Relaxed structures: F-43m ZnS(110) on Fm-3m PbTe(110)

3 cells of ZnS(110) on 2 of PbTe(110), with [1-1-2] along [001]; the film is strained by −1.1% and −1.1% in the plane and +0.9% along its normal. The learned potential PET-MAD placed the film on the substrate, for up to three pairs of terminations. DFT then relaxed up to 6 Å on each side of the interface, with the rest of the substrate held and the rest of the film rigid, and the same atoms of each slab alone.

The interface (20 Pb, 30 S, 20 Te and 30 Zn atoms), relaxed in r2SCAN+rVV10:
100
Lattice="0 6.5078 0 -9.2034 0 0 0 0 56" pbc="T T F"
Te -6.905 6.439 7.604
Te -2.303 6.439 7.604
Pb -6.904 3.416 7.781
Pb -2.302 3.416 7.781
Pb -4.602 6.506 9.711
Pb 0 6.506 9.711
Te -4.604 3.228 9.834
Te -0.003 3.228 9.834
Te -6.902 0 12.245
Te -2.301 0 12.245
Pb -6.902 3.254 12.245
Pb -2.301 3.254 12.245
Pb -4.602 0 14.546
Pb 0 0 14.546
Te -4.602 3.254 14.546
Te 0 3.254 14.546
Te -6.902 0 16.847
Te -2.301 0 16.847
Pb -6.902 3.254 16.847
Pb -2.301 3.254 16.847
Pb -4.602 0 19.148
Pb 0 0 19.148
Te -4.602 3.254 19.148
Te 0 3.254 19.148
Te -6.902 0 21.448
Te -2.301 0 21.448
Pb -6.902 3.254 21.448
Pb -2.301 3.254 21.448
Pb -4.602 0 23.749
Pb 0 0 23.749
Te -4.602 3.254 23.749
Te 0 3.254 23.749
Pb -7.022 3.224 26.043
Te -6.961 6.478 26.032
Te -2.188 0.076 26.144
Pb -2.451 3.414 26.283
Pb -4.604 0.314 28.089
Te -0.111 3.007 28.191
Pb -0.051 6.047 28.395
Te -4.447 3.842 28.66
S -4.157 0.604 30.989
S -7.134 2.915 30.974
Zn -3.478 4.879 30.965
S -1.163 5.134 30.978
Zn -0.184 3.074 31.077
Zn -6.305 0.938 31.54
S -1.089 1.824 32.846
Zn -3.39 1.706 32.89
Zn -6.478 3.874 32.939
S -4.17 3.881 32.942
Zn -0.426 6.125 32.911
S -7.298 6.05 32.995
S -4.171 0.662 34.833
Zn -0.373 2.826 34.828
Zn -3.426 4.978 34.837
S -1.116 5.022 34.842
Zn -6.487 0.653 34.877
S -7.26 2.829 34.865
Zn -3.429 1.733 36.76
S -1.117 1.749 36.76
Zn -6.497 3.902 36.76
S -4.185 3.919 36.76
S -7.253 6.088 36.76
Zn -0.362 6.072 36.76
Zn -6.497 0.649 38.676
S -4.185 0.665 38.677
S -7.253 2.834 38.677
Zn -0.362 2.818 38.676
Zn -3.429 4.987 38.676
S -1.117 5.003 38.677
Zn -3.429 1.733 40.593
S -1.117 1.749 40.593
Zn -6.497 3.902 40.593
S -4.185 3.919 40.593
S -7.253 6.088 40.593
Zn -0.362 6.072 40.593
Zn -6.497 0.649 42.509
S -4.185 0.665 42.51
S -7.253 2.834 42.51
Zn -0.362 2.818 42.509
Zn -3.429 4.987 42.509
S -1.117 5.003 42.51
Zn -3.422 1.743 44.395
S -1.105 1.766 44.447
Zn -6.489 3.913 44.395
S -4.172 3.935 44.447
S -7.24 6.104 44.447
Zn -0.354 6.082 44.395
S -4.186 0.666 46.313
S -7.254 2.835 46.313
S -1.118 5.004 46.313
Zn -6.503 0.643 46.425
Zn -0.367 2.813 46.425
Zn -3.435 4.982 46.425
Zn -3.211 2.048 47.815
Zn -6.279 4.217 47.815
Zn -0.143 6.386 47.815
S -1.06 1.835 48.391
S -4.128 4.004 48.391
S -7.196 6.173 48.391

The strained slab of F-43m ZnS(110) alone (30 S and 30 Zn atoms), relaxed in r2SCAN+rVV10:
60
Lattice="0 6.5078 0 -9.2034 0 0 0 0 30.72" pbc="T T F"
S -4.132 0.749 6.604
S -7.2 2.918 6.603
S -1.064 5.087 6.603
Zn -6.282 0.963 7.178
Zn -0.147 3.132 7.178
Zn -3.215 5.303 7.178
Zn -3.439 1.728 8.57
Zn -6.507 3.896 8.57
Zn -0.371 6.066 8.57
S -1.122 1.749 8.683
S -4.191 3.919 8.683
S -7.257 6.087 8.684
S -4.176 0.68 10.549
S -1.109 5.019 10.55
Zn -6.493 0.658 10.6
S -7.244 2.849 10.55
Zn -0.358 2.827 10.6
Zn -3.425 4.997 10.6
Zn -3.435 1.73 12.486
S -1.122 1.747 12.487
Zn -6.503 3.9 12.486
S -4.19 3.916 12.487
S -7.258 6.085 12.487
Zn -0.367 6.069 12.486
Zn -6.503 0.646 14.403
S -4.19 0.662 14.403
S -7.258 2.831 14.403
Zn -0.367 2.815 14.403
Zn -3.435 4.984 14.403
S -1.122 5 14.403
Zn -3.435 1.73 16.319
S -1.122 1.747 16.319
Zn -6.503 3.9 16.319
S -4.19 3.916 16.319
S -7.258 6.085 16.319
Zn -0.367 6.069 16.319
Zn -6.503 0.646 18.236
S -4.19 0.662 18.236
S -7.258 2.831 18.236
Zn -0.367 2.815 18.236
Zn -3.435 4.984 18.236
S -1.122 5 18.236
Zn -3.427 1.741 20.121
Zn -6.495 3.91 20.121
Zn -0.359 6.079 20.121
S -1.11 1.763 20.174
S -4.178 3.932 20.174
S -7.245 6.101 20.174
S -4.191 0.663 22.039
S -7.259 2.832 22.039
S -1.124 5.001 22.039
Zn -6.508 0.641 22.151
Zn -0.373 2.81 22.151
Zn -3.441 4.979 22.151
Zn -3.216 2.045 23.541
Zn -6.284 4.214 23.541
Zn -0.148 6.383 23.541
S -1.065 1.832 24.117
S -4.133 4.001 24.117
S -7.201 6.171 24.117
